Relaxed point defects in Sr2CuTeO6 (I4/m)

Each is one defect in a periodic cell, named by the atoms that it adds and removes. Nearby atoms may have rearranged, and its site needn't be the most stable one. Unless it was free, the lattice is the bulk crystal's, which may come from another functional.

One O vacancy (Cu8O47Sr16Te8), relaxed in r2SCAN:
79
Lattice="0 -10.8352 0 10.8352 0 0 -5.4176 5.4176 8.5552" pbc="T T T"
O 3.038 -10.121 0
O 8.526 -10.07 0
O 5.807 -9.617 0
Te 1.872 -8.511 0
Te 7.386 -8.494 0
O 3.476 -7.445 0
O 9.006 -7.438 0
O 6.25 -6.921 0
O 0.817 -6.829 0
Cu 4.599 -5.795 0
Cu 10.054 -5.751 0
O 8.381 -4.75 0
O 2.955 -4.689 0
O 5.712 -4.185 0
O 0.274 -4.074 0
Te 7.337 -3.119 0
Te 1.91 -3.043 0
O 3.552 -2.037 0
O 8.915 -2.049 0
O 6.263 -1.509 0
O 0.905 -1.362 0
Cu 4.626 -0.39 0
Cu 10.096 -0.353 0
O 7.371 -8.495 1.917
O 7.326 -3.122 1.922
O 1.904 -3.05 1.918
O 1.868 -8.501 1.986
Sr 4.649 -8.507 2.101
Sr 1.924 -5.781 2.147
Sr 7.33 -5.792 2.133
Sr -0.808 -3.053 2.146
Sr 4.649 -3.083 2.122
Sr 7.355 -0.38 2.081
Sr -0.821 -8.443 2.248
Sr 1.959 -0.37 2.193
O 4.63 -0.38 2.349
O -0.743 -0.297 2.347
O 4.609 -5.828 2.361
O -0.761 -5.748 2.378
O -2.373 -6.862 4.239
O 6.247 -4.709 4.231
O 3.568 -4.162 4.236
O -2.387 -1.43 4.195
O 6.267 0.706 4.234
O 3.572 1.255 4.237
O 0.298 -7.387 4.295
O 5.712 -7.395 4.292
Te -0.766 -5.767 4.292
Te 4.639 -5.781 4.279
O 0.85 -4.712 4.321
O -1.846 -4.163 4.318
Cu 1.926 -3.075 4.267
Cu 7.351 -3.067 4.29
O 0.294 -1.977 4.264
O 5.715 -1.969 4.26
O 3.045 -1.445 4.317
Te -0.779 -0.363 4.276
Te 4.651 -0.349 4.263
O 0.83 0.708 4.324
O -1.85 1.255 4.319
Cu 7.343 2.343 4.288
Cu 1.934 2.35 4.265
O 3.031 -6.848 4.36
O -0.787 -5.798 6.206
O 4.674 -5.714 6.209
O -0.809 -0.411 6.194
O 4.657 -0.33 6.178
Sr 4.597 -3.026 6.307
Sr -3.459 -5.788 6.363
Sr -3.494 -0.364 6.408
Sr 1.912 -0.374 6.422
Sr -0.769 2.335 6.433
Sr 4.61 2.365 6.41
Sr 1.937 -5.797 6.474
Sr -0.769 -3.09 6.455
O -3.55 -3.083 6.569
O 1.953 -3.077 6.638
O 1.908 2.296 6.633
O -3.513 2.368 6.638
